Relaxed structures: Pnma SnS(100) on Pnma CsPbBr3(010)

4 cells of SnS(100) on 1 of CsPbBr3(010), with [010] along [001]; the film is strained by +0.2% and −4.8% in the plane and +2.0% along its normal. The learned potential PET-MAD placed the film on the substrate, for up to three pairs of terminations. DFT then relaxed up to 6 Å on each side of the interface, with the rest of the substrate held and the rest of the film rigid, and the same atoms of each slab alone.

The interface (24 Br, 8 Cs, 8 Pb, 32 S and 32 Sn atoms), relaxed in r2SCAN+rVV10:
104
Lattice="7.9385 0 0 0 8.429 0 0 0 57.6" pbc="T T F"
Br 0.334 0.029 7.054
Br 3.622 4.257 7.059
Cs 7.91 3.66 7.341
Cs 4.011 7.874 7.341
Br 5.485 1.664 9.66
Br 6.424 5.88 9.663
Pb 3.96 4.213 9.982
Pb 0.011 8.424 9.978
Br 1.503 2.573 10.451
Br 2.468 6.785 10.45
Cs 3.791 0.582 13.013
Br 4.482 4.184 13.013
Cs 0.179 4.796 13.013
Br 7.426 8.398 13.013
Br 1.507 2.561 15.544
Br 2.463 6.776 15.544
Pb 0 0 15.952
Pb 3.969 4.215 15.952
Br 5.476 1.653 16.36
Br 6.432 5.868 16.36
Br 0.513 0.031 18.891
Cs 7.76 3.633 18.891
Br 3.457 4.245 18.891
Cs 4.148 7.847 18.891
Br 5.476 1.653 21.422
Br 6.432 5.868 21.422
Pb 0 0 21.83
Pb 3.969 4.215 21.83
Br 1.507 2.561 22.239
Br 2.463 6.776 22.239
Br 7.692 0.116 24.81
Cs 3.942 0.403 24.811
Br 4.165 4.285 24.813
Cs 7.93 4.608 24.803
Br 1.863 2.353 27.129
Br 2.041 6.59 27.172
Br 5.885 6.509 27.295
Br 5.957 2.321 27.394
Pb 7.917 0.103 27.733
Pb 3.914 4.327 27.738
Sn 3.81 2.177 30.447
Sn 7.692 2.486 30.438
Sn 3.73 6.7 30.444
Sn 7.776 6.394 30.45
S 1.961 0.321 30.768
S 5.816 0.524 30.793
S 5.927 4.537 30.776
S 1.846 4.741 30.782
S 7.886 2.516 33.039
S 3.83 2.562 33.016
S 3.918 6.731 33.036
S 7.798 6.777 33.02
Sn 1.873 0.084 33.37
Sn 5.843 0.117 33.378
Sn 1.873 4.328 33.372
Sn 5.845 4.297 33.375
Sn 3.863 0.942 36.11
Sn 7.832 0.942 36.11
Sn 3.863 5.156 36.11
Sn 7.832 5.156 36.11
S 1.874 2.659 36.474
S 5.844 2.659 36.474
S 1.874 6.873 36.474
S 5.844 6.873 36.474
S 3.859 0.553 38.713
S 7.828 0.553 38.713
S 3.859 4.767 38.713
S 7.828 4.767 38.713
Sn 1.874 3.048 39.077
Sn 5.844 3.048 39.077
Sn 1.874 7.263 39.077
Sn 5.844 7.263 39.077
Sn 3.854 2.131 41.801
Sn 7.824 2.131 41.801
Sn 3.854 6.346 41.801
Sn 7.824 6.346 41.801
S 1.874 0.415 42.171
S 5.844 0.415 42.171
S 1.874 4.63 42.171
S 5.844 4.63 42.171
S 3.859 2.522 44.401
S 7.828 2.522 44.401
S 3.859 6.737 44.401
S 7.828 6.737 44.401
Sn 1.873 0.024 44.772
Sn 5.843 0.024 44.772
Sn 1.873 4.239 44.772
Sn 5.843 4.239 44.772
Sn 3.856 0.832 47.546
Sn 7.825 0.832 47.546
Sn 3.856 5.047 47.546
Sn 7.825 5.047 47.546
S 1.871 2.577 47.898
S 5.84 2.577 47.898
S 1.871 6.792 47.898
S 5.84 6.792 47.898
S 3.858 0.461 50.107
S 7.828 0.461 50.107
S 3.858 4.676 50.107
S 7.828 4.676 50.107
Sn 1.874 2.906 50.474
Sn 5.843 2.906 50.474
Sn 1.874 7.12 50.474
Sn 5.843 7.12 50.474

The strained slab of Pnma SnS(100) alone (32 S and 32 Sn atoms), relaxed in r2SCAN+rVV10:
64
Lattice="7.9385 0 0 0 8.429 0 0 0 33.6" pbc="T T F"
Sn 3.848 2.193 6.767
Sn 7.818 2.193 6.767
Sn 3.848 6.408 6.769
Sn 7.818 6.407 6.767
S 1.864 0.434 7.159
S 5.833 0.434 7.159
S 1.864 4.649 7.159
S 5.833 4.648 7.159
S 3.849 2.532 9.332
S 7.818 2.533 9.332
S 3.849 6.747 9.333
S 7.818 6.747 9.332
Sn 1.866 0.075 9.725
Sn 5.835 0.075 9.725
Sn 1.866 4.29 9.725
Sn 5.835 4.29 9.725
Sn 3.856 0.884 12.473
Sn 7.825 0.884 12.473
Sn 3.856 5.098 12.473
Sn 7.825 5.098 12.473
S 1.868 2.6 12.836
S 5.837 2.6 12.836
S 1.868 6.815 12.836
S 5.837 6.815 12.836
S 3.852 0.494 15.075
S 7.821 0.494 15.075
S 3.852 4.709 15.075
S 7.821 4.709 15.075
Sn 1.868 2.99 15.439
Sn 5.837 2.99 15.439
Sn 1.868 7.205 15.439
Sn 5.837 7.205 15.439
Sn 3.847 2.073 18.163
Sn 7.817 2.073 18.163
Sn 3.847 6.287 18.163
Sn 7.817 6.287 18.163
S 1.868 0.357 18.533
S 5.837 0.357 18.533
S 1.868 4.572 18.533
S 5.837 4.572 18.533
S 3.852 2.464 20.764
S 7.821 2.464 20.764
S 3.852 6.678 20.764
S 7.821 6.678 20.764
Sn 1.867 4.181 21.134
Sn 5.836 4.181 21.134
Sn 1.867 8.395 21.134
Sn 5.836 8.395 21.134
Sn 3.849 0.774 23.908
Sn 7.819 0.774 23.908
Sn 3.849 4.988 23.908
Sn 7.819 4.988 23.908
S 1.864 2.519 24.26
S 5.834 2.519 24.26
S 1.864 6.733 24.26
S 5.834 6.733 24.26
S 3.852 0.403 26.47
S 7.821 0.403 26.47
S 3.852 4.617 26.47
S 7.821 4.617 26.47
Sn 1.867 2.848 26.836
Sn 5.837 2.848 26.836
Sn 1.867 7.062 26.836
Sn 5.837 7.062 26.836

The interface (24 Br, 8 Cs, 8 Pb, 32 S and 32 Sn atoms), relaxed in r2SCAN+rVV10:
104
Lattice="7.9385 0 0 0 8.429 0 0 0 57.6" pbc="T T F"
Br 1.505 2.503 6.819
Br 2.477 6.724 6.819
Pb 3.928 4.142 7.041
Pb 0.044 8.354 7.041
Br 5.606 1.722 7.6
Br 6.309 5.936 7.607
Br 0.515 0.004 9.867
Cs 7.768 3.653 9.918
Br 3.457 4.221 9.871
Cs 4.153 7.87 9.917
Br 5.476 1.653 12.464
Br 6.432 5.868 12.464
Pb 0 0 12.872
Pb 3.969 4.215 12.872
Br 1.507 2.561 13.28
Br 2.463 6.776 13.28
Cs 3.791 0.582 15.811
Br 4.482 4.184 15.811
Cs 0.179 4.796 15.811
Br 7.426 8.398 15.811
Br 1.507 2.561 18.342
Br 2.463 6.776 18.342
Pb 0 0 18.751
Pb 3.969 4.215 18.751
Br 5.476 1.653 19.159
Br 6.432 5.868 19.159
Br 0.513 0.031 21.69
Cs 7.76 3.633 21.69
Br 3.457 4.245 21.69
Cs 4.148 7.847 21.69
Br 5.474 1.665 24.26
Br 6.415 5.881 24.253
Pb 7.934 0.017 24.676
Pb 3.954 4.232 24.677
Br 1.497 2.57 25.009
Br 2.451 6.781 25.008
Cs 3.905 0.579 27.387
Cs 0.026 4.789 27.384
Br 7.655 0 27.645
Br 4.218 4.218 27.648
Sn 2.102 4.056 30.7
Sn 5.811 4.054 30.707
Sn 1.811 8.269 30.698
Sn 6.041 8.269 30.706
S 3.945 2.193 31.038
S 3.946 5.998 31.049
S 7.904 6.408 31.04
S 7.906 1.783 31.052
S 1.872 4.12 33.274
S 6.003 4.12 33.306
S 2.037 8.335 33.274
S 5.846 8.334 33.304
Sn 3.942 1.721 33.635
Sn 7.908 1.673 33.637
Sn 3.941 5.885 33.634
Sn 7.908 5.934 33.636
Sn 1.955 2.53 36.377
Sn 5.924 2.53 36.377
Sn 1.955 6.745 36.377
Sn 5.924 6.745 36.377
S 3.936 0.033 36.741
S 7.905 0.033 36.741
S 3.936 4.247 36.741
S 7.905 4.247 36.741
S 1.951 2.141 38.98
S 5.92 2.141 38.98
S 1.951 6.356 38.98
S 5.92 6.356 38.98
Sn 3.936 0.422 39.344
Sn 7.905 0.422 39.344
Sn 3.936 4.637 39.344
Sn 7.905 4.637 39.344
Sn 1.946 3.719 42.068
Sn 5.915 3.719 42.068
Sn 1.946 7.934 42.068
Sn 5.915 7.934 42.068
S 3.936 2.004 42.438
S 7.905 2.004 42.438
S 3.936 6.218 42.438
S 7.905 6.218 42.438
S 1.951 4.111 44.668
S 5.92 4.111 44.668
S 1.951 8.325 44.668
S 5.92 8.325 44.668
Sn 3.934 1.613 45.039
Sn 7.904 1.613 45.039
Sn 3.934 5.827 45.039
Sn 7.904 5.827 45.039
Sn 1.948 2.421 47.812
Sn 5.917 2.421 47.812
Sn 1.948 6.635 47.812
Sn 5.917 6.635 47.812
S 3.933 4.166 48.165
S 7.902 4.166 48.165
S 3.933 8.38 48.165
S 7.902 8.38 48.165
S 1.95 2.05 50.374
S 5.92 2.05 50.374
S 1.95 6.264 50.374
S 5.92 6.264 50.374
Sn 3.935 0.28 50.74
Sn 7.904 0.28 50.74
Sn 3.935 4.494 50.74
Sn 7.904 4.494 50.74
